Relaxed structures from a DFT study of the etch step *IrF2 + *F → IrF3(g) (the Ir is an adatom, and takes F from the terrace) on Ir(111) with 1.0 F per nm² on its terrace

They can include metastable forms and reference structures, such as a clean host or a free molecule. Learned potentials proposed many of the starting structures, and made any amorphous part.

A slab (3 F and 65 Ir atoms), relaxed in r2SCAN+rVV10 with the first 32 atoms held:
68
Lattice="10.8437 0 0 -5.4218 9.3909 0 0 0 22.5" pbc="T T F"
Ir 0 1.565 6
Ir 2.711 1.565 6
Ir 5.422 1.565 6
Ir 8.133 1.565 6
Ir -1.355 3.913 6
Ir 1.355 3.913 6
Ir 4.066 3.913 6
Ir 6.777 3.913 6
Ir -2.711 6.261 6
Ir 0 6.261 6
Ir 2.711 6.261 6
Ir 5.422 6.261 6
Ir -4.066 8.608 6
Ir -1.355 8.608 6
Ir 1.355 8.608 6
Ir 4.066 8.608 6
Ir 1.355 0.783 8.213
Ir 4.066 0.783 8.213
Ir 6.777 0.783 8.213
Ir 9.488 0.783 8.213
Ir 0 3.13 8.213
Ir 2.711 3.13 8.213
Ir 5.422 3.13 8.213
Ir 8.133 3.13 8.213
Ir -1.356 5.478 8.213
Ir 1.355 5.478 8.213
Ir 4.066 5.478 8.213
Ir 6.777 5.478 8.213
Ir -2.711 7.826 8.213
Ir 0 7.826 8.213
Ir 2.711 7.826 8.213
Ir 5.422 7.826 8.213
Ir 2.707 0.006 10.378
Ir 10.836 0.004 10.387
Ir 6.775 2.348 10.383
Ir -1.357 2.352 10.381
Ir 1.354 2.36 10.393
Ir 4.053 2.358 10.4
Ir -2.709 4.695 10.389
Ir 0.018 4.705 10.442
Ir 2.713 4.696 10.388
Ir 5.407 4.704 10.396
Ir -1.339 7.033 10.404
Ir 1.356 7.021 10.445
Ir 4.058 7.04 10.387
Ir 6.77 7.044 10.378
Ir 0.001 9.388 10.39
Ir 2.706 9.389 10.38
Ir 2.707 1.534 12.563
Ir -0.006 1.561 12.563
Ir 5.424 1.561 12.563
Ir 8.132 1.563 12.567
Ir -1.376 3.889 12.563
Ir 4.152 3.86 12.614
Ir 6.78 3.911 12.564
Ir -2.746 6.263 12.553
Ir -0.048 6.287 12.621
Ir 5.441 6.278 12.562
Ir -4.069 8.608 12.564
Ir -1.375 8.632 12.554
Ir 1.364 8.634 12.564
Ir 4.065 8.613 12.564
Ir 1.3 3.868 12.662
Ir 2.716 6.332 12.665
Ir 2.649 4.716 14.478
F -0.22 6.354 14.55
F 3.842 3.852 15.693
F 1.907 5.325 16.096

A slab (3 F and 65 Ir atoms), relaxed in r2SCAN+rVV10 with the first 32 atoms held:
68
Lattice="10.8437 0 0 -5.4218 9.3909 0 0 0 22.5" pbc="T T F"
Ir 0 1.565 6
Ir 2.711 1.565 6
Ir 5.422 1.565 6
Ir 8.133 1.565 6
Ir -1.355 3.913 6
Ir 1.355 3.913 6
Ir 4.066 3.913 6
Ir 6.777 3.913 6
Ir -2.711 6.261 6
Ir 0 6.261 6
Ir 2.711 6.261 6
Ir 5.422 6.261 6
Ir -4.066 8.608 6
Ir -1.355 8.608 6
Ir 1.355 8.608 6
Ir 4.066 8.608 6
Ir 1.355 0.783 8.213
Ir 4.066 0.783 8.213
Ir 6.777 0.783 8.213
Ir 9.488 0.783 8.213
Ir 0 3.13 8.213
Ir 2.711 3.13 8.213
Ir 5.422 3.13 8.213
Ir 8.133 3.13 8.213
Ir -1.356 5.478 8.213
Ir 1.355 5.478 8.213
Ir 4.066 5.478 8.213
Ir 6.777 5.478 8.213
Ir -2.711 7.826 8.213
Ir 0 7.826 8.213
Ir 2.711 7.826 8.213
Ir 5.422 7.826 8.213
Ir -0.003 0.004 10.389
Ir 2.708 0.013 10.382
Ir 5.42 0.001 10.396
Ir -1.354 2.35 10.376
Ir 6.777 2.345 10.379
Ir 4.062 2.363 10.412
Ir -2.705 4.702 10.376
Ir 0.009 4.704 10.391
Ir 2.713 4.701 10.386
Ir 5.417 4.7 10.388
Ir 1.363 7.035 10.4
Ir 4.059 7.036 10.397
Ir 6.772 7.042 10.382
Ir -1.354 7.078 10.43
Ir 2.711 9.387 10.383
Ir 1.383 2.351 10.455
Ir 5.5 1.564 12.543
Ir -4.104 8.591 12.545
Ir -0.038 1.538 12.568
Ir 8.144 1.56 12.564
Ir -1.367 3.911 12.556
Ir 1.236 3.89 12.613
Ir 4.187 3.885 12.617
Ir 6.794 3.915 12.557
Ir -2.715 6.247 12.564
Ir -0.017 6.271 12.567
Ir 2.713 6.251 12.638
Ir 5.439 6.262 12.563
Ir -1.375 8.605 12.593
Ir 1.377 8.586 12.568
Ir 4.053 8.589 12.57
Ir 2.68 1.576 12.671
F 3.559 0.403 14.305
Ir 2.715 4.106 14.492
F 2.717 5.492 15.779
F 2.722 2.968 15.99

A slab (3 F and 65 Ir atoms), relaxed in r2SCAN+rVV10 with the first 32 atoms held:
68
Lattice="10.8437 0 0 -5.4218 9.3909 0 0 0 22.5" pbc="T T F"
Ir 0 1.565 6
Ir 2.711 1.565 6
Ir 5.422 1.565 6
Ir 8.133 1.565 6
Ir -1.355 3.913 6
Ir 1.355 3.913 6
Ir 4.066 3.913 6
Ir 6.777 3.913 6
Ir -2.711 6.261 6
Ir 0 6.261 6
Ir 2.711 6.261 6
Ir 5.422 6.261 6
Ir -4.066 8.608 6
Ir -1.355 8.608 6
Ir 1.355 8.608 6
Ir 4.066 8.608 6
Ir 1.355 0.783 8.213
Ir 4.066 0.783 8.213
Ir 6.777 0.783 8.213
Ir 9.488 0.783 8.213
Ir 0 3.13 8.213
Ir 2.711 3.13 8.213
Ir 5.422 3.13 8.213
Ir 8.133 3.13 8.213
Ir -1.356 5.478 8.213
Ir 1.355 5.478 8.213
Ir 4.066 5.478 8.213
Ir 6.777 5.478 8.213
Ir -2.711 7.826 8.213
Ir 0 7.826 8.213
Ir 2.711 7.826 8.213
Ir 5.422 7.826 8.213
Ir -0.001 0.017 10.421
Ir 2.708 0.021 10.396
Ir 5.419 0.003 10.39
Ir -1.347 2.337 10.415
Ir 6.779 2.347 10.381
Ir 1.341 2.358 10.44
Ir 4.058 2.369 10.409
Ir 0.004 4.697 10.392
Ir 2.709 4.7 10.378
Ir 5.414 4.698 10.385
Ir 8.131 4.694 10.381
Ir -1.355 7.044 10.383
Ir 1.359 7.034 10.4
Ir 4.063 7.038 10.392
Ir 6.771 7.048 10.381
Ir 2.709 9.389 10.388
Ir -0.019 1.54 12.63
Ir 5.443 1.54 12.569
Ir 2.732 1.563 12.601
Ir 8.108 1.555 12.559
Ir -1.367 3.933 12.556
Ir 1.269 3.898 12.611
Ir 4.165 3.878 12.625
Ir 6.784 3.908 12.557
Ir -2.713 6.257 12.565
Ir -0.025 6.275 12.564
Ir 2.712 6.264 12.632
Ir 5.443 6.271 12.561
Ir -4.047 8.587 12.561
Ir -1.356 8.603 12.566
Ir 1.358 8.591 12.57
Ir 4.045 8.572 12.562
Ir 2.708 4.22 14.503
F -0.045 1.521 14.566
F 2.621 5.616 15.776
F 2.825 3.119 16.022

A molecule (3 F and 1 Ir atoms), relaxed in r2SCAN+rVV10:
4
pbc="F F F"
Ir -0.005 -0.002 -0.001
F 0.147 -1.55 0.958
F 1.127 1.387 0.355
F -1.268 0.166 -1.311

A slab (3 F and 65 Ir atoms), relaxed in r2SCAN+rVV10 with the first 32 atoms held:
68
Lattice="10.8437 0 0 -5.4218 9.3909 0 0 0 22.5" pbc="T T F"
Ir 0 1.565 6
Ir 2.711 1.565 6
Ir 5.422 1.565 6
Ir 8.133 1.565 6
Ir -1.355 3.913 6
Ir 1.355 3.913 6
Ir 4.066 3.913 6
Ir 6.777 3.913 6
Ir -2.711 6.261 6
Ir 0 6.261 6
Ir 2.711 6.261 6
Ir 5.422 6.261 6
Ir -4.066 8.608 6
Ir -1.355 8.608 6
Ir 1.355 8.608 6
Ir 4.066 8.608 6
Ir 1.355 0.783 8.213
Ir 4.066 0.783 8.213
Ir 6.777 0.783 8.213
Ir 9.488 0.783 8.213
Ir 0 3.13 8.213
Ir 2.711 3.13 8.213
Ir 5.422 3.13 8.213
Ir 8.133 3.13 8.213
Ir -1.356 5.478 8.213
Ir 1.355 5.478 8.213
Ir 4.066 5.478 8.213
Ir 6.777 5.478 8.213
Ir -2.711 7.826 8.213
Ir 0 7.826 8.213
Ir 2.711 7.826 8.213
Ir 5.422 7.826 8.213
Ir 2.712 0.01 10.393
Ir 5.416 0.017 10.415
Ir 8.13 0.002 10.386
Ir 10.839 0.001 10.384
Ir -1.357 2.349 10.386
Ir 1.365 2.345 10.418
Ir 4.064 2.349 10.395
Ir 6.759 2.345 10.415
Ir 0.014 4.687 10.411
Ir 2.718 4.689 10.418
Ir 5.413 4.689 10.393
Ir 8.125 4.697 10.376
Ir -1.36 7.048 10.376
Ir 1.354 7.044 10.386
Ir 4.063 7.047 10.384
Ir 6.772 7.047 10.388
Ir 2.657 1.53 12.649
Ir 5.461 1.542 12.603
Ir -0.03 1.551 12.561
Ir 8.145 1.564 12.563
Ir -1.378 3.921 12.561
Ir 1.314 3.937 12.596
Ir 6.792 3.928 12.559
Ir 4.07 3.978 12.649
Ir -2.715 6.263 12.562
Ir -0.018 6.275 12.561
Ir 2.709 6.294 12.561
Ir 5.422 6.26 12.563
Ir -4.065 8.61 12.563
Ir -1.362 8.588 12.558
Ir 1.363 8.598 12.563
Ir 4.068 8.607 12.568
F 5.135 1.732 14.722
Ir 3.406 2.729 14.666
F 1.668 3.733 14.709
F 3.347 2.762 16.546
